Relaxed structures from a DFT study of MoO2Cl2 adsorbed on Mo(110) precovered with 10.7 O per nm²

They can include metastable forms and reference structures, such as a clean host or a free molecule. Learned potentials proposed many of the starting structures, and made any amorphous part.

A slab (Cl2Mo65O14), relaxed in rev-vdW-DF2 with the first 32 atoms held:
81
Lattice="10.9074 0 0 -3.6358 10.2836 0 0 0 22.5" pbc="T T F"
Mo 0 0 6
Mo 2.727 0 6
Mo 5.454 0 6
Mo 8.181 0 6
Mo -0.909 2.571 6
Mo 1.818 2.571 6
Mo 4.545 2.571 6
Mo 7.272 2.571 6
Mo -1.818 5.142 6
Mo 0.909 5.142 6
Mo 3.636 5.142 6
Mo 6.363 5.142 6
Mo -2.727 7.713 6
Mo 0 7.713 6
Mo 2.727 7.713 6
Mo 5.454 7.713 6
Mo 0.909 1.285 8.226
Mo 3.636 1.285 8.226
Mo 6.363 1.285 8.226
Mo 9.089 1.285 8.226
Mo 0 3.856 8.226
Mo 2.727 3.856 8.226
Mo 5.454 3.856 8.226
Mo 8.181 3.856 8.226
Mo -0.909 6.427 8.226
Mo 1.818 6.427 8.226
Mo 4.545 6.427 8.226
Mo 7.272 6.427 8.226
Mo -1.818 8.998 8.226
Mo 0.909 8.998 8.226
Mo 3.636 8.998 8.226
Mo 6.363 8.998 8.226
Mo 9.974 2.535 10.38
Mo 9.068 5.132 10.434
Mo 2.709 7.745 10.447
Mo 2.68 0.045 10.466
Mo 5.412 0.029 10.482
Mo 8.176 -0.001 10.463
Mo 1.808 2.583 10.522
Mo 4.544 2.625 10.453
Mo 7.247 2.587 10.473
Mo 0.898 5.144 10.474
Mo 3.585 5.197 10.508
Mo 6.344 5.163 10.462
Mo -0.029 7.729 10.46
Mo 5.43 7.721 10.473
Mo 8.166 7.704 10.453
Mo -3.616 10.277 10.511
Mo -0.138 3.685 12.51
Mo 0.795 9.23 12.611
Mo 9.039 1.284 12.657
Mo 6.339 1.411 12.73
Mo 3.677 1.636 12.668
Mo 8.104 3.875 12.728
Mo 5.359 4.002 12.707
Mo -0.968 6.333 12.677
Mo 7.176 6.406 12.7
Mo 1.73 6.67 12.694
Mo -1.938 8.787 12.704
Mo 6.257 8.991 12.707
Mo 3.527 9.128 12.701
Mo 4.447 6.525 12.79
Mo 2.549 4.09 12.884
Mo 1.149 1.07 13.094
O -0.742 10.195 13.656
O -0.345 2.095 13.795
O 2.174 10.089 13.848
O 7.778 2.257 13.898
O 5.079 2.392 13.926
O 6.827 4.803 13.931
O -2.288 7.205 13.905
O 5.914 7.36 13.916
O 4.977 9.966 13.89
O 2.334 2.409 13.989
O -1.152 4.643 14.043
O 4.069 4.886 13.962
O -3.221 9.732 13.967
O 0.339 6.858 14.252
Mo 0.721 5.024 14.646
Cl 3.149 7.495 14.632
Cl 1.755 4.452 16.553

A slab (Cl2Mo65O14, net moment 0.5 μB), relaxed in rev-vdW-DF2 with the first 32 atoms held:
81
Lattice="10.9074 0 0 -3.6358 10.2836 0 0 0 22.5" pbc="T T F"
Mo 0 0 6
Mo 2.727 0 6
Mo 5.454 0 6
Mo 8.181 0 6
Mo -0.909 2.571 6
Mo 1.818 2.571 6
Mo 4.545 2.571 6
Mo 7.272 2.571 6
Mo -1.818 5.142 6
Mo 0.909 5.142 6
Mo 3.636 5.142 6
Mo 6.363 5.142 6
Mo -2.727 7.713 6
Mo 0 7.713 6
Mo 2.727 7.713 6
Mo 5.454 7.713 6
Mo 0.909 1.285 8.226
Mo 3.636 1.285 8.226
Mo 6.363 1.285 8.226
Mo 9.089 1.285 8.226
Mo 0 3.856 8.226
Mo 2.727 3.856 8.226
Mo 5.454 3.856 8.226
Mo 8.181 3.856 8.226
Mo -0.909 6.427 8.226
Mo 1.818 6.427 8.226
Mo 4.545 6.427 8.226
Mo 7.272 6.427 8.226
Mo -1.818 8.998 8.226
Mo 0.909 8.998 8.226
Mo 3.636 8.998 8.226
Mo 6.363 8.998 8.226
Mo 0.925 5.118 10.44
Mo 3.674 5.117 10.443
Mo -0.893 2.556 10.482
Mo 1.842 2.555 10.472
Mo 4.573 2.555 10.459
Mo 7.289 2.566 10.48
Mo -1.799 5.133 10.472
Mo 6.384 5.129 10.467
Mo -2.7 7.699 10.473
Mo 0.047 7.684 10.479
Mo 2.747 7.698 10.454
Mo 5.476 7.697 10.465
Mo -0.868 10.249 10.492
Mo -3.606 10.265 10.478
Mo 1.831 10.277 10.463
Mo 4.56 10.273 10.483
Mo 2.779 3.703 12.64
Mo 1.949 6.28 12.643
Mo 1.008 1.185 12.727
Mo 3.744 1.192 12.708
Mo 6.455 1.248 12.714
Mo 9.188 1.235 12.742
Mo 0.071 3.76 12.712
Mo 5.492 3.839 12.729
Mo 8.256 3.789 12.723
Mo -0.822 6.313 12.683
Mo 4.645 6.44 12.678
Mo 7.374 6.369 12.71
Mo 3.762 8.998 12.66
Mo 6.495 8.956 12.719
Mo -1.69 8.897 12.755
Mo 1.112 8.896 12.801
O 2.333 0.26 13.893
O 5.051 0.279 13.912
O 7.768 0.307 13.897
O 10.51 0.296 13.92
O 1.388 2.836 13.879
O 4.09 2.877 13.874
O 6.831 2.893 13.889
O 9.577 2.866 13.918
O 5.937 5.484 13.87
O 8.682 5.451 13.897
O 7.784 8.013 13.902
O 5.027 8.067 13.87
O 0.499 5.512 14.003
O -0.427 8.018 14.137
Cl 3.162 5.758 14.876
Mo 1.223 7.299 14.867
Cl 2.146 8.588 16.447

A slab (Cl2Mo65O14), relaxed in rev-vdW-DF2 with the first 32 atoms held:
81
Lattice="10.9074 0 0 -3.6358 10.2836 0 0 0 22.5" pbc="T T F"
Mo 0 0 6
Mo 2.727 0 6
Mo 5.454 0 6
Mo 8.181 0 6
Mo -0.909 2.571 6
Mo 1.818 2.571 6
Mo 4.545 2.571 6
Mo 7.272 2.571 6
Mo -1.818 5.142 6
Mo 0.909 5.142 6
Mo 3.636 5.142 6
Mo 6.363 5.142 6
Mo -2.727 7.713 6
Mo 0 7.713 6
Mo 2.727 7.713 6
Mo 5.454 7.713 6
Mo 0.909 1.285 8.226
Mo 3.636 1.285 8.226
Mo 6.363 1.285 8.226
Mo 9.089 1.285 8.226
Mo 0 3.856 8.226
Mo 2.727 3.856 8.226
Mo 5.454 3.856 8.226
Mo 8.181 3.856 8.226
Mo -0.909 6.427 8.226
Mo 1.818 6.427 8.226
Mo 4.545 6.427 8.226
Mo 7.272 6.427 8.226
Mo -1.818 8.998 8.226
Mo 0.909 8.998 8.226
Mo 3.636 8.998 8.226
Mo 6.363 8.998 8.226
Mo -0.844 2.579 10.448
Mo 1.882 2.58 10.446
Mo 4.61 2.571 10.444
Mo 0.898 5.124 10.445
Mo 3.657 5.125 10.421
Mo 6.364 5.13 10.442
Mo 7.341 2.571 10.452
Mo 9.086 5.138 10.466
Mo -0.044 7.696 10.478
Mo 2.698 7.741 10.475
Mo 5.424 7.717 10.505
Mo 8.163 7.718 10.513
Mo -3.594 10.264 10.485
Mo -0.857 10.261 10.466
Mo 1.872 10.268 10.451
Mo 4.588 10.251 10.499
Mo 1.821 6.377 12.492
Mo 1.263 1.283 12.629
Mo 4.026 1.28 12.615
Mo 6.731 1.323 12.637
Mo 9.469 1.368 12.665
Mo 2.829 3.781 12.725
Mo 5.551 3.81 12.718
Mo 8.293 3.805 12.718
Mo 4.478 6.336 12.651
Mo 7.172 6.31 12.667
Mo 0.131 3.845 12.794
Mo -0.993 6.26 12.796
Mo 0.381 8.917 12.8
Mo -2.301 8.937 12.903
Mo 3.132 8.992 12.9
Mo 5.89 9.033 12.943
O 2.648 0.076 13.662
O 8.148 0.15 13.733
O 1.758 10.282 13.684
O 10.838 0.136 13.762
O 1.47 2.825 13.911
O 4.185 2.845 13.894
O 6.901 2.889 13.908
O 5.778 5.457 13.887
O 8.447 5.453 13.92
O 4.491 7.941 13.871
O 7.237 7.911 13.913
O 9.629 2.89 13.952
O -0.814 7.86 14.179
O -0.016 5.244 14.385
Cl 2.961 5.438 14.745
Mo 0.889 6.912 14.686
Cl 1.909 8.354 16.148

A slab (Cl2Mo65O14), relaxed in rev-vdW-DF2 with the first 32 atoms held:
81
Lattice="10.9074 0 0 -3.6358 10.2836 0 0 0 22.5" pbc="T T F"
Mo 0 0 6
Mo 2.727 0 6
Mo 5.454 0 6
Mo 8.181 0 6
Mo -0.909 2.571 6
Mo 1.818 2.571 6
Mo 4.545 2.571 6
Mo 7.272 2.571 6
Mo -1.818 5.142 6
Mo 0.909 5.142 6
Mo 3.636 5.142 6
Mo 6.363 5.142 6
Mo -2.727 7.713 6
Mo 0 7.713 6
Mo 2.727 7.713 6
Mo 5.454 7.713 6
Mo 0.909 1.285 8.226
Mo 3.636 1.285 8.226
Mo 6.363 1.285 8.226
Mo 9.089 1.285 8.226
Mo 0 3.856 8.226
Mo 2.727 3.856 8.226
Mo 5.454 3.856 8.226
Mo 8.181 3.856 8.226
Mo -0.909 6.427 8.226
Mo 1.818 6.427 8.226
Mo 4.545 6.427 8.226
Mo 7.272 6.427 8.226
Mo -1.818 8.998 8.226
Mo 0.909 8.998 8.226
Mo 3.636 8.998 8.226
Mo 6.363 8.998 8.226
Mo 1.86 2.546 10.4
Mo 9.966 2.536 10.397
Mo 0.936 5.178 10.422
Mo 4.558 2.554 10.461
Mo 7.279 2.571 10.489
Mo -1.772 5.107 10.524
Mo 3.656 5.127 10.488
Mo 6.425 5.106 10.504
Mo -2.676 7.67 10.495
Mo 0.025 7.707 10.485
Mo 2.762 7.712 10.475
Mo 5.488 7.687 10.48
Mo -3.614 10.265 10.464
Mo -0.889 10.274 10.462
Mo 1.829 10.276 10.467
Mo 4.563 10.267 10.475
Mo 0.118 3.719 12.437
Mo 9.115 1.177 12.637
Mo 0.895 1.216 12.65
Mo 6.391 1.185 12.691
Mo 3.62 1.296 12.733
Mo 5.546 3.776 12.688
Mo 2.792 3.876 12.673
Mo 4.704 6.364 12.73
Mo 3.713 8.919 12.726
Mo 6.45 8.851 12.704
Mo -1.741 8.966 12.694
Mo 1.002 8.986 12.712
Mo 7.461 6.305 12.789
Mo 1.919 6.413 12.761
Mo -0.679 6.46 12.837
Mo 8.276 3.676 13.01
O 10.43 0.27 13.823
O 4.957 0.342 13.894
O 7.74 0.274 13.861
O 2.205 0.365 13.869
O 6.739 2.802 13.932
O 4.063 2.93 13.863
O 6.014 5.409 13.9
O 3.275 5.468 13.879
O 5.047 7.986 13.915
O 7.779 7.966 13.896
O 2.338 8.074 13.918
O -0.448 8.158 13.926
O 8.886 5.391 14.079
O 0.649 6.06 14.426
Mo -0.165 4.359 14.66
Cl 9.099 2.75 15.323
Cl 1.498 3.398 15.879

A slab (Cl2Mo65O14), relaxed in rev-vdW-DF2 with the first 32 atoms held:
81
Lattice="10.9074 0 0 -3.6358 10.2836 0 0 0 22.5" pbc="T T F"
Mo 0 0 6
Mo 2.727 0 6
Mo 5.454 0 6
Mo 8.181 0 6
Mo -0.909 2.571 6
Mo 1.818 2.571 6
Mo 4.545 2.571 6
Mo 7.272 2.571 6
Mo -1.818 5.142 6
Mo 0.909 5.142 6
Mo 3.636 5.142 6
Mo 6.363 5.142 6
Mo -2.727 7.713 6
Mo 0 7.713 6
Mo 2.727 7.713 6
Mo 5.454 7.713 6
Mo 0.909 1.285 8.226
Mo 3.636 1.285 8.226
Mo 6.363 1.285 8.226
Mo 9.089 1.285 8.226
Mo 0 3.856 8.226
Mo 2.727 3.856 8.226
Mo 5.454 3.856 8.226
Mo 8.181 3.856 8.226
Mo -0.909 6.427 8.226
Mo 1.818 6.427 8.226
Mo 4.545 6.427 8.226
Mo 7.272 6.427 8.226
Mo -1.818 8.998 8.226
Mo 0.909 8.998 8.226
Mo 3.636 8.998 8.226
Mo 6.363 8.998 8.226
Mo 3.703 5.106 10.424
Mo 2.735 7.702 10.434
Mo 5.457 7.744 10.436
Mo 0.004 0.003 10.468
Mo 8.139 0.017 10.524
Mo 1.868 2.533 10.487
Mo 4.591 2.532 10.46
Mo -0.893 2.57 10.478
Mo 7.254 2.577 10.525
Mo -1.802 5.135 10.461
Mo 0.939 5.088 10.469
Mo 6.378 5.158 10.452
Mo 0.006 7.638 10.451
Mo -2.706 7.708 10.464
Mo -0.902 10.226 10.458
Mo 1.816 10.238 10.46
Mo 3.728 0.926 12.598
Mo 2.059 6.277 12.556
Mo 4.63 6.662 12.621
Mo 1.018 1.172 12.742
Mo 9.186 1.355 12.71
Mo 2.871 3.642 12.66
Mo 8.307 3.912 12.721
Mo 5.563 4.153 12.718
Mo 7.365 6.482 12.689
Mo 0.895 8.578 12.688
Mo 6.429 9.045 12.68
Mo 0.147 3.765 12.769
Mo -0.835 6.221 12.784
Mo -1.771 8.866 12.769
Mo 3.44 9.289 12.861
Mo 6.288 1.647 12.965
O 4.485 2.59 13.626
O 1.735 10.207 13.664
O 4.851 8.319 13.802
O 2.327 0.2 13.91
O 10.464 0.37 13.899
O 7.727 0.662 13.914
O 1.491 2.775 13.894
O 9.588 2.943 13.927
O 8.579 5.537 13.946
O 5.879 5.755 13.889
O 7.673 8.088 13.924
O 6.881 3.257 13.991
O -0.55 7.897 14.144
O 0.106 5.225 14.379
Cl 3.048 5.353 14.783
Mo 1.037 6.846 14.762
Cl 2.064 8.187 16.291

A slab (Mo64O12), relaxed in rev-vdW-DF2 with the first 32 atoms held:
76
Lattice="10.9074 0 0 -3.6358 10.2836 0 0 0 22.5" pbc="T T F"
Mo 0 0 6
Mo 2.727 0 6
Mo 5.454 0 6
Mo 8.181 0 6
Mo -0.909 2.571 6
Mo 1.818 2.571 6
Mo 4.545 2.571 6
Mo 7.272 2.571 6
Mo -1.818 5.142 6
Mo 0.909 5.142 6
Mo 3.636 5.142 6
Mo 6.363 5.142 6
Mo -2.727 7.713 6
Mo 0 7.713 6
Mo 2.727 7.713 6
Mo 5.454 7.713 6
Mo 0.909 1.285 8.226
Mo 3.636 1.285 8.226
Mo 6.363 1.285 8.226
Mo 9.089 1.285 8.226
Mo 0 3.856 8.226
Mo 2.727 3.856 8.226
Mo 5.454 3.856 8.226
Mo 8.181 3.856 8.226
Mo -0.909 6.427 8.226
Mo 1.818 6.427 8.226
Mo 4.545 6.427 8.226
Mo 7.272 6.427 8.226
Mo -1.818 8.998 8.226
Mo 0.909 8.998 8.226
Mo 3.636 8.998 8.226
Mo 6.363 8.998 8.226
Mo 0.937 5.136 10.442
Mo 3.672 5.117 10.428
Mo 0.031 7.691 10.434
Mo 2.742 7.688 10.442
Mo -0.892 2.562 10.482
Mo 1.849 2.565 10.485
Mo 4.563 2.561 10.477
Mo 7.278 2.567 10.483
Mo -1.799 5.138 10.469
Mo 6.378 5.128 10.477
Mo -2.688 7.686 10.485
Mo 5.47 7.685 10.485
Mo -3.601 10.259 10.497
Mo -0.871 10.257 10.485
Mo 1.828 10.267 10.469
Mo 4.559 10.271 10.482
Mo 1.867 6.393 12.55
Mo 1.005 1.165 12.723
Mo 3.736 1.226 12.726
Mo 9.184 1.219 12.745
Mo 6.449 1.28 12.725
Mo 0.023 3.738 12.651
Mo 2.708 3.825 12.684
Mo 8.215 3.777 12.725
Mo -0.79 6.302 12.665
Mo 7.361 6.353 12.726
Mo 4.568 6.456 12.684
Mo -1.632 8.867 12.723
Mo 1.067 8.928 12.665
Mo 6.508 8.948 12.723
Mo 3.755 9.016 12.651
Mo 5.434 3.87 12.759
O 2.349 0.21 13.881
O 5.051 0.206 13.871
O 7.755 0.312 13.896
O 10.504 0.285 13.927
O 1.334 2.869 13.863
O 4.014 2.914 13.886
O 6.786 2.914 13.919
O 9.562 2.868 13.896
O 5.862 5.528 13.886
O 8.761 5.453 13.87
O 7.857 7.999 13.881
O 5.012 8.07 13.862
